Relaxed crystal structures

CuScSeS (C2/m), relaxed in HSE06:
{"group": "C2/m", "cell": {"a": 14.124, "b": 3.791, "c": 6.612, "beta": 115.84}, "sites": [["Cu", "4i", 0.0623, 0, 0.3842], ["Sc", "4i", 0.2537, 0, 0.2647], ["Se", "4i", 0.1288, 0, 0.807], ["S", "4i", 0.362, 0, 0.6902]]}

CuScS2 (P3m1), relaxed in HSE06:
{"group": "P3m1", "cell": {"a": 3.743, "c": 6.071}, "sites": [["Sc", "1a", 0, 0, 0], ["S", "1b", "1/3", "2/3", 0.2191], ["S", "1c", "2/3", "1/3", 0.748], ["Cu", "1b", "1/3", "2/3", 0.5941]]}

ScN (Fm-3m), relaxed in HSE06:
{"group": "Fm-3m", "cell": {"a": 4.489}, "sites": [["Sc", "4a", 0, 0, 0], ["N", "4b", 0.5, 0.5, 0.5]]}

ScAs (Fm-3m), relaxed in HSE06:
{"group": "Fm-3m", "cell": {"a": 5.469}, "sites": [["Sc", "4a", 0, 0, 0], ["As", "4b", 0.5, 0.5, 0.5]]}

Ca2ScAsS2 (I4/mmm), relaxed in HSE06:
{"group": "I4/mmm", "cell": {"a": 3.953, "c": 16.98}, "sites": [["Sc", "2a", 0, 0, 0], ["As", "2b", 0, 0, 0.5], ["S", "4e", 0, 0, 0.162], ["Ca", "4e", 0, 0, 0.3317]]}

Sr2ScPO2 (I4/mmm), relaxed in HSE06:
{"group": "I4/mmm", "cell": {"a": 3.652, "c": 16.27}, "sites": [["Sc", "2a", 0, 0, 0], ["P", "2b", 0, 0, 0.5], ["O", "4e", 0, 0, 0.1643], ["Sr", "4e", 0, 0, 0.3259]]}

Mg2ScO2N (I4/mmm), relaxed in r2SCAN:
{"group": "I4/mmm", "cell": {"a": 3.078, "c": 12.903}, "sites": [["Sc", "2a", 0, 0, 0], ["N", "2b", 0, 0, 0.5], ["O", "4e", 0, 0, 0.1709], ["Mg", "4e", 0, 0, 0.3309]]}

Mg3ScPS3 (P4/mmm), relaxed in HSE06:
{"group": "P4/mmm", "cell": {"a": 3.7, "c": 10.491}, "sites": [["Sc", "1a", 0, 0, 0], ["P", "1c", 0.5, 0.5, 0], ["S", "2g", 0, 0, 0.2541], ["Mg", "2h", 0.5, 0.5, 0.2517], ["Mg", "1b", 0, 0, 0.5], ["S", "1d", 0.5, 0.5, 0.5]]}

ScIn4N5 (Cmc21), relaxed in r2SCAN:
{"group": "Cmc2_1", "cell": {"a": 3.545, "b": 30.585, "c": 5.657}, "sites": [["In", "4a", 0, 0.0647, 0], ["In", "4a", 0, 0.2668, 0.0015], ["Sc", "4a", 0, 0.4665, -0.0029], ["In", "4a", 0, 0.6658, 0.0012], ["In", "4a", 0, 0.8679, 0.0003], ["N", "4a", 0, 0.0645, 0.3864], ["N", "4a", 0, 0.267, 0.384], ["N", "4a", 0, 0.4689, 0.3716], ["N", "4a", 0, 0.6661, 0.3841], ["N", "4a", 0, 0.868, 0.3839]]}

AgScSe2 (R-3m), relaxed in HSE06:
{"group": "R-3m", "cell": {"a": 3.925, "c": 19.916}, "sites": [["Sc", "3a", 0, 0, 0], ["Ag", "3b", 0, 0, 0.5], ["Se", "6c", 0, 0, 0.2575]]}

La3ScN4 (Cmmm), relaxed in r2SCAN:
{"group": "Cmmm", "cell": {"a": 10.206, "b": 7.248, "c": 3.643}, "sites": [["Sc", "2a", 0, 0, 0], ["La", "2b", 0.5, 0, 0], ["La", "4f", 0.25, 0.25, 0.5], ["N", "4g", 0.2328, 0, 0], ["N", "4j", 0, 0.2395, 0.5]]}

LuScN2 (P4/mmm), relaxed in HSE06:
{"group": "P4/mmm", "cell": {"a": 3.277, "c": 4.627}, "sites": [["Sc", "1a", 0, 0, 0], ["Lu", "1d", 0.5, 0.5, 0.5], ["N", "1c", 0.5, 0.5, 0], ["N", "1b", 0, 0, 0.5]]}

ScCdAsSe (P3m1), relaxed in r2SCAN:
{"group": "P3m1", "cell": {"a": 4.049, "c": 6.846}, "sites": [["Sc", "1a", 0, 0, 0], ["Se", "1b", "1/3", "2/3", 0.2074], ["As", "1c", "2/3", "1/3", 0.7776], ["Cd", "1b", "1/3", "2/3", 0.5885]]}

Mg4ScPS4 (Pm), relaxed in r2SCAN:
{"group": "Pm", "cell": {"a": 8.29, "b": 10.493, "c": 8.286, "beta": 90.02}, "sites": [["Mg", "1a", -0.0054, 0, 0.0014], ["S", "1a", 0.3016, 0, 0.8991], ["Sc", "1a", 0.6066, 0, 0.7999], ["P", "1a", 0.9014, 0, 0.6989], ["Sc", "1a", 0.1972, 0, 0.5931], ["P", "1a", 0.5002, 0, 0.5016], ["Sc", "1a", 0.8019, 0, 0.3992], ["P", "1a", 0.1017, 0, 0.299], ["Sc", "1a", 0.4026, 0, 0.204], ["P", "1a", 0.6962, 0, 0.1015], ["S", "2c", 0.0022, 0.2554, -0.0011], ["Mg", "2c", 0.2975, 0.2546, 0.9007], ["S", "2c", 0.5973, 0.2526, 0.8005], ["Mg", "2c", 0.9006, 0.2506, 0.7014], ["S", "2c", 0.2018, 0.2528, 0.6022], ["Mg", "2c", 0.5007, 0.2518, 0.4993], ["S", "2c", 0.8, 0.2547, 0.4], ["Mg", "2c", 0.0992, 0.2507, 0.298], ["S", "2c", 0.3992, 0.253, 0.1977], ["Mg", "2c", 0.7027, 0.2505, 0.0996], ["Mg", "1b", 0, 0.5, 0], ["S", "1b", 0.3016, 0.5, 0.8991], ["Mg", "1b", 0.6007, 0.5, 0.8001], ["S", "1b", 0.8991, 0.5, 0.6991], ["Mg", "1b", 0.1996, 0.5, 0.5998], ["S", "1b", 0.4997, 0.5, 0.4994], ["Mg", "1b", 0.8007, 0.5, 0.3995], ["S", "1b", 0.1015, 0.5, 0.3016], ["Mg", "1b", 0.4003, 0.5, 0.1996], ["S", "1b", 0.6994, 0.5, 0.0997]]}

Mg4ScPS4 (Cmmm), relaxed in HSE06:
{"group": "Cmmm", "cell": {"a": 5.231, "b": 26.192, "c": 10.465}, "sites": [["Mg", "2a", 0, 0, 0], ["S", "2b", 0.5, 0, 0], ["P", "4i", 0, 0.1001, 0], ["Sc", "4i", 0, 0.1993, 0], ["P", "4i", 0, 0.2997, 0], ["Sc", "4i", 0, 0.3982, 0], ["S", "4k", 0, 0, 0.2538], ["Mg", "4l", 0, 0.5, 0.253], ["Mg", "8n", 0, 0.0993, 0.2503], ["S", "8n", 0, 0.2001, 0.2544], ["Mg", "8n", 0, 0.2999, 0.2518], ["S", "8n", 0, 0.4008, 0.2524], ["Mg", "2d", 0, 0, 0.5], ["S", "2c", 0.5, 0, 0.5], ["S", "4j", 0, 0.1003, 0.5], ["Mg", "4j", 0, 0.1998, 0.5], ["S", "4j", 0, 0.3004, 0.5], ["Mg", "4j", 0, 0.4002, 0.5]]}

Mg4ScPS4 (Cm), relaxed in HSE06:
{"group": "Cm", "cell": {"a": 26.191, "b": 5.232, "c": 10.463, "beta": 90.01}, "sites": [["Mg", "2a", 0, 0, 0], ["P", "2a", 0.0012, 0, 0.2517], ["Sc", "2a", -0.0001, 0, 0.5033], ["P", "2a", 0.0011, 0, 0.7511], ["S", "2a", 0.1031, 0, -0.0006], ["Sc", "2a", 0.1007, 0, 0.2491], ["S", "2a", 0.1029, 0, 0.5012], ["Mg", "2a", 0.1012, 0, 0.7514], ["Mg", "2a", 0.202, 0, -0.0005], ["S", "2a", 0.202, 0, 0.2516], ["Mg", "2a", 0.2024, 0, 0.5022], ["S", "2a", 0.2011, 0, 0.7502], ["S", "2a", 0.3004, 0, 0.001], ["Mg", "2a", 0.301, 0, 0.2506], ["S", "2a", 0.301, 0, 0.5009], ["Mg", "2a", 0.3001, 0, 0.7513], ["Mg", "2a", 0.3993, 0, 0.0012], ["S", "2a", 0.3997, 0, 0.249], ["Mg", "2a", 0.3998, 0, 0.5009], ["S", "2a", 0.3994, 0, 0.7532], ["S", "2a", 0.4996, 0, -0.0004], ["Sc", "2a", 0.5027, 0, 0.2541], ["P", "2a", 0.4999, 0, 0.5025], ["Sc", "2a", 0.5007, 0, 0.7483], ["Mg", "2a", 0.6027, 0, 0.0017], ["P", "2a", 0.6016, 0, 0.249], ["Mg", "2a", 0.6016, 0, 0.4992], ["S", "2a", 0.6021, 0, 0.7531], ["S", "2a", 0.7024, 0, -0.0014], ["Mg", "2a", 0.7011, 0, 0.2505], ["S", "2a", 0.7015, 0, 0.5033], ["Mg", "2a", 0.7023, 0, 0.7512], ["Mg", "2a", 0.8009, 0, 0.0009], ["S", "2a", 0.8004, 0, 0.2516], ["Mg", "2a", 0.8, 0, 0.5011], ["S", "2a", 0.8013, 0, 0.7504], ["S", "2a", 0.8992, 0, 0.0017], ["Mg", "2a", 0.9002, 0, 0.2497], ["S", "2a", 0.8988, 0, 0.5003], ["Mg", "2a", 0.9007, 0, 0.7524]]}

SrCuScSe3 (Cmcm), relaxed in HSE06:
{"group": "Cmcm", "cell": {"a": 3.99, "b": 13.463, "c": 10.186}, "sites": [["Sr", "4c", 0, 0.7527, 0.25], ["Sc", "4a", 0, 0, 0], ["Cu", "4c", 0, 0.4713, 0.25], ["Se", "4c", 0, 0.0766, 0.25], ["Se", "8f", 0, 0.3663, 0.0558]]}

Mg4ScPS4 (P4/nmm), relaxed in HSE06:
{"group": "P4/nmm", "origin": 2, "cell": {"a": 3.695, "c": 26.122}, "sites": [["Sc", "2c", 0.25, 0.25, 0.0509], ["S", "2c", 0.25, 0.25, 0.1535], ["Mg", "2c", 0.25, 0.25, 0.2525], ["S", "2c", 0.25, 0.25, 0.3514], ["Mg", "2c", 0.25, 0.25, 0.4505], ["S", "2c", 0.25, 0.25, 0.5496], ["Mg", "2c", 0.25, 0.25, 0.6487], ["S", "2c", 0.25, 0.25, 0.7478], ["Mg", "2c", 0.25, 0.25, 0.8474], ["P", "2c", 0.25, 0.25, 0.9488]]}

Mg4ScPS4 (P42/m), relaxed in HSE06:
{"group": "P4_2/m", "cell": {"a": 11.698, "c": 5.232}, "sites": [["Sc", "4j", 0.1488, 0.0494, 0], ["P", "4j", 0.9496, 0.1518, 0], ["S", "4j", 0.353, 0.9499, 0], ["Mg", "4j", 0.0496, 0.3515, 0], ["Mg", "4j", 0.2503, 0.748, 0], ["S", "4j", 0.2535, 0.2514, 0], ["Mg", "4j", 0.4508, 0.1512, 0], ["S", "4j", 0.8488, 0.4529, 0], ["Mg", "4j", 0.3508, 0.4509, 0], ["S", "4j", 0.5504, 0.3506, 0]]}
